Relaxed structures: I4/mcm Zr2Si(101) on Pm-3m TbMg(100)

4 cells of Zr2Si(101) on 8 of TbMg(100), with [1-1-1] along [011]; the film is strained by +2.8% and −0.4% in the plane and −0.5% along its normal. The learned potential PET-MAD placed the film on the substrate, for up to three pairs of terminations. DFT then relaxed up to 6 Å on each side of the interface, with the rest of the substrate held and the rest of the film rigid, and the same atoms of each slab alone.

The interface (32 Mg, 24 Si, 32 Tb and 48 Zr atoms), relaxed in r2SCAN+rVV10:
136
Lattice="3.7885 3.7885 0 -15.154 15.154 0 0 0 40.32" pbc="T T F"
Mg 1.894 1.894 7.056
Mg -1.895 5.682 7.056
Mg 1.894 5.682 7.056
Mg -5.683 9.471 7.056
Mg -1.895 9.471 7.056
Mg -9.472 13.259 7.056
Mg -5.683 13.259 7.056
Mg -9.472 17.048 7.056
Tb -0.002 3.788 9.009
Tb 3.786 3.788 9.009
Tb -3.791 7.576 9.009
Tb -0.002 7.576 9.009
Tb -7.579 11.365 9.009
Tb -3.791 11.365 9.009
Tb -11.368 15.153 9.009
Tb -7.579 15.153 9.009
Mg -1.893 1.894 10.925
Mg 1.896 1.894 10.925
Mg -5.681 5.682 10.925
Mg -1.893 5.682 10.925
Mg -9.47 9.471 10.925
Mg -5.681 9.471 10.925
Mg -13.258 13.259 10.925
Mg -9.47 13.259 10.925
Tb 0 0 12.806
Tb -3.788 3.788 12.806
Tb 0 3.788 12.806
Tb -7.577 7.577 12.806
Tb -3.788 7.577 12.806
Tb -11.365 11.365 12.806
Tb -7.577 11.365 12.806
Tb -11.366 15.154 12.806
Mg -1.894 1.894 14.7
Mg 1.894 1.894 14.7
Mg -5.683 5.683 14.7
Mg -1.894 5.683 14.7
Mg -9.471 9.471 14.7
Mg -5.683 9.471 14.7
Mg -13.26 13.26 14.7
Mg -9.471 13.26 14.7
Tb -3.759 3.822 16.542
Tb 0.05 3.868 16.629
Tb -3.862 7.498 16.598
Tb -7.775 11.222 16.64
Tb -3.897 11.247 16.562
Tb -14.963 15.291 16.573
Tb -7.636 15.044 16.652
Tb -11.224 15.334 16.689
Mg -5.882 9.239 18.392
Mg -1.752 2.024 18.517
Mg 2.18 2.359 18.538
Mg -1.879 5.786 18.471
Mg -5.964 12.859 18.508
Mg -2.001 9.289 18.551
Mg -9.706 13.139 18.653
Mg -12.774 13.505 18.714
Tb 0.441 0.557 20.187
Tb -3.643 3.834 20.226
Tb -4.051 10.946 20.27
Tb -8.029 10.691 20.525
Tb -7.65 14.541 20.581
Tb 0.15 4.203 20.817
Tb -4.204 7.382 20.778
Tb -10.727 16.338 20.982
Zr -11.822 14.078 22.316
Zr -1.229 1.975 22.504
Zr -1.961 8.828 22.476
Zr -6.502 11.838 22.554
Si -9.502 12.403 22.554
Si -4.695 9.619 22.789
Si -0.126 6.616 22.853
Si -14.446 15.022 22.864
Zr 2.023 2.353 23.021
Zr -2.566 5.307 23.054
Zr -7.135 8.292 23.166
Zr -8.28 14.879 23.308
Zr 0.199 4.328 24.402
Zr -4.437 7.282 24.396
Zr -9.17 10.16 24.354
Zr -10.259 16.627 24.444
Si -2.295 3.058 24.803
Si -3.143 9.768 24.803
Si -7.863 12.579 24.836
Si -12.731 15.298 24.756
Zr -10.651 13.321 25.138
Zr -0.315 0.961 25.222
Zr -1.219 7.649 25.202
Zr -5.878 10.525 25.19
Zr 2.152 2.443 26.462
Zr -2.54 5.339 26.484
Zr -7.235 8.222 26.497
Zr -8.229 14.816 26.479
Si -6.22 12.778 26.847
Si -0.578 3.259 26.866
Si -5.271 6.141 26.863
Si -11.001 15.55 26.875
Zr 0.745 5.716 27.252
Zr -3.942 8.588 27.252
Zr -8.673 11.431 27.253
Zr -13.468 14.233 27.254
Zr -0.223 1.003 28.522
Zr -1.17 7.633 28.522
Zr -5.906 10.474 28.522
Zr -10.642 13.316 28.522
Si 1.105 3.453 28.915
Si -3.631 6.294 28.915
Si -8.366 9.136 28.915
Si -9.313 15.766 28.915
Zr -1.648 4.24 29.286
Zr -6.384 7.081 29.286
Zr -7.331 13.711 29.286
Zr -12.067 16.553 29.286
Zr 0.808 5.708 30.611
Zr -3.927 8.55 30.611
Zr -8.663 11.391 30.611
Zr -13.399 14.232 30.611
Si 2.78 3.643 30.966
Si -1.956 6.485 30.966
Si -6.691 9.326 30.966
Si -11.427 12.168 30.966
Zr 0.293 2.332 31.385
Zr -4.443 5.173 31.385
Zr -5.39 11.803 31.385
Zr -10.126 14.644 31.385
Zr -1.722 4.247 32.565
Zr -6.457 7.089 32.565
Zr -7.405 13.718 32.565
Zr -12.14 16.56 32.565
Si -0.345 6.629 33.052
Si -5.081 9.471 33.052
Si -9.817 12.312 33.052
Si -14.552 15.153 33.052
Zr 1.684 4.634 33.26
Zr -3.052 7.475 33.26
Zr -7.788 10.316 33.26
Zr -12.523 13.158 33.26

The strained slab of I4/mcm Zr2Si(101) alone (24 Si and 48 Zr atoms), relaxed in r2SCAN+rVV10:
72
Lattice="3.7885 3.7885 0 -15.154 15.154 0 0 0 24" pbc="T T F"
Zr -1.177 2.111 6.626
Zr -2.125 8.741 6.626
Zr -6.861 11.582 6.626
Zr -11.595 14.424 6.626
Si -0.105 6.696 6.85
Si -4.841 9.538 6.85
Si -9.577 12.379 6.85
Si -14.312 15.22 6.85
Zr 2.21 2.472 7.32
Zr -2.526 5.313 7.32
Zr -7.262 8.154 7.32
Zr -8.209 14.784 7.32
Zr 0.203 4.369 8.481
Zr -4.533 7.21 8.481
Zr -9.269 10.052 8.481
Zr -10.216 16.681 8.482
Si -2.295 3.075 8.922
Si -3.242 9.705 8.922
Si -7.977 12.547 8.922
Si -12.713 15.388 8.922
Zr -0.321 1.013 9.275
Zr -1.268 7.643 9.275
Zr -6.004 10.484 9.275
Zr -10.74 13.326 9.275
Zr 2.163 2.482 10.601
Zr -2.573 5.324 10.601
Zr -7.308 8.165 10.601
Zr -8.256 14.795 10.601
Si -0.598 3.268 10.968
Si -5.333 6.11 10.968
Si -6.28 12.74 10.968
Si -11.016 15.581 10.968
Zr 0.736 5.719 11.368
Zr -4 8.56 11.368
Zr -8.735 11.401 11.368
Zr -13.471 14.243 11.368
Zr -0.262 0.989 12.632
Zr -1.209 7.619 12.632
Zr -5.944 10.461 12.632
Zr -10.68 13.302 12.632
Si 1.067 3.439 13.025
Si -3.669 6.281 13.025
Si -8.405 9.122 13.025
Si -9.352 15.752 13.025
Zr -1.687 4.226 13.396
Zr -6.422 7.068 13.396
Zr -7.369 13.698 13.396
Zr -12.105 16.539 13.396
Zr 0.77 5.695 14.722
Zr -3.966 8.536 14.722
Zr -8.701 11.377 14.722
Zr -13.437 14.219 14.722
Si 2.742 3.63 15.077
Si -1.994 6.471 15.077
Si -6.73 9.312 15.077
Si -11.465 12.154 15.077
Zr 0.255 2.318 15.496
Zr -4.481 5.159 15.496
Zr -5.428 11.789 15.496
Zr -10.164 14.631 15.496
Zr -1.76 4.233 16.676
Zr -6.496 7.075 16.676
Zr -7.443 13.705 16.676
Zr -12.178 16.546 16.676
Si -0.383 6.615 17.163
Si -5.119 9.457 17.163
Si -9.855 12.298 17.163
Si -14.59 15.14 17.163
Zr 1.646 4.62 17.371
Zr -3.09 7.461 17.371
Zr -7.826 10.303 17.371
Zr -12.561 13.144 17.371

The interface (32 Mg, 24 Si, 32 Tb and 48 Zr atoms), relaxed in r2SCAN+rVV10:
136
Lattice="3.7885 3.7885 0 -15.154 15.154 0 0 0 40.32" pbc="T T F"
Tb -0.003 3.79 7.299
Tb 3.786 3.79 7.299
Tb -3.791 7.579 7.299
Tb -0.003 7.579 7.299
Tb -7.58 11.367 7.299
Tb -3.791 11.367 7.299
Tb -11.368 15.156 7.299
Tb -7.58 15.156 7.299
Mg -1.895 1.897 9.139
Mg 1.894 1.897 9.139
Mg -5.683 5.685 9.139
Mg -1.895 5.685 9.139
Mg -9.472 9.474 9.139
Mg -5.683 9.474 9.139
Mg -13.26 13.262 9.139
Mg -9.472 13.262 9.139
Tb -0.004 3.791 11.041
Tb 3.785 3.791 11.041
Tb -3.792 7.58 11.041
Tb -0.004 7.58 11.041
Tb -7.581 11.368 11.041
Tb -3.792 11.368 11.041
Tb -11.369 15.157 11.041
Tb -7.581 15.157 11.041
Mg -1.894 1.894 12.942
Mg 1.894 1.894 12.942
Mg -5.683 5.683 12.942
Mg -1.894 5.683 12.942
Mg -9.471 9.471 12.942
Mg -5.683 9.471 12.942
Mg -13.26 13.26 12.942
Mg -9.471 13.26 12.942
Tb 0 0 14.837
Tb -3.788 3.788 14.837
Tb 0 3.788 14.837
Tb -7.577 7.577 14.837
Tb -3.788 7.577 14.837
Tb -11.365 11.365 14.837
Tb -7.577 11.365 14.837
Tb -11.366 15.154 14.837
Mg -1.987 5.618 16.611
Mg 1.719 1.906 16.728
Mg 1.863 5.515 16.741
Mg -9.381 9.571 16.717
Mg -5.459 9.584 16.742
Mg -9.461 13.375 16.715
Mg -9.445 16.998 16.735
Mg -1.918 9.436 16.857
Tb -0.082 7.33 18.335
Tb -7.319 7.87 18.462
Tb -11.46 18.754 18.514
Tb -11.216 11.455 18.556
Tb -7.473 11.655 18.67
Tb -11.509 15.234 18.679
Tb -0.494 3.743 18.914
Tb -3.401 7.08 19.246
Mg -2.107 9.624 20.237
Mg -9.155 9.684 20.302
Mg -13.133 13.143 20.331
Mg 1.713 5.17 20.372
Mg -9.547 13.525 20.833
Mg 1.119 1.438 20.941
Mg -5.039 10.556 21.012
Mg -3.722 4.119 21.235
Zr -1.399 5.617 22.136
Zr -6.364 8.25 22.15
Zr -10.971 11.227 22.205
Zr -11.736 18.027 22.181
Si 0.619 3.67 22.473
Si -4.189 6.436 22.451
Si -9.895 15.834 22.601
Si -9.021 9.134 22.748
Zr -7.649 11.565 22.759
Zr -12.307 14.512 22.909
Zr -1.8 2.318 23.049
Zr -2.844 8.796 22.964
Zr 0.929 1.317 24.167
Zr -3.855 4.123 24.221
Zr -4.845 10.643 24.202
Zr -9.546 13.532 24.166
Si -7.34 9.372 24.55
Si 2.242 3.785 24.561
Si -2.518 6.564 24.553
Si -12.047 12.256 24.562
Zr -0.515 4.546 24.935
Zr -5.301 7.335 24.922
Zr -10.997 16.836 24.944
Zr -10.104 10.172 24.995
Zr -2.863 8.825 26.238
Zr -7.613 11.648 26.246
Zr -1.878 2.231 26.26
Zr -12.313 14.523 26.251
Si 0.094 0.159 26.619
Si -0.861 6.772 26.64
Si -5.62 9.587 26.645
Si -10.353 12.454 26.629
Zr 1.431 2.61 27.021
Zr -3.321 5.444 27.029
Zr -8.09 8.258 27.017
Zr -9.019 14.899 27.018
Zr -0.531 4.495 28.292
Zr -5.267 7.337 28.292
Zr -10.002 10.178 28.292
Zr -10.949 16.808 28.292
Si -2.991 3.157 28.685
Si -3.939 9.787 28.685
Si -8.674 12.628 28.685
Si -13.41 15.469 28.685
Zr -1.009 1.103 29.056
Zr -1.956 7.732 29.056
Zr -6.692 10.574 29.056
Zr -11.427 13.415 29.056
Zr 1.447 2.571 30.382
Zr -3.288 5.412 30.382
Zr -8.024 8.254 30.382
Zr -8.971 14.883 30.382
Si -1.316 3.347 30.736
Si -6.052 6.189 30.736
Si -6.999 12.818 30.736
Si -11.735 15.66 30.736
Zr -0.015 5.824 31.155
Zr -4.751 8.665 31.155
Zr -9.486 11.507 31.155
Zr -14.222 14.348 31.155
Zr -1.083 1.11 32.335
Zr -2.03 7.739 32.335
Zr -6.765 10.581 32.335
Zr -11.501 13.422 32.335
Si 0.294 3.492 32.822
Si -4.442 6.333 32.822
Si -5.389 12.963 32.822
Si -10.124 15.804 32.822
Zr -2.413 4.338 33.03
Zr -7.148 7.179 33.03
Zr -8.095 13.809 33.03
Zr -12.831 16.65 33.03
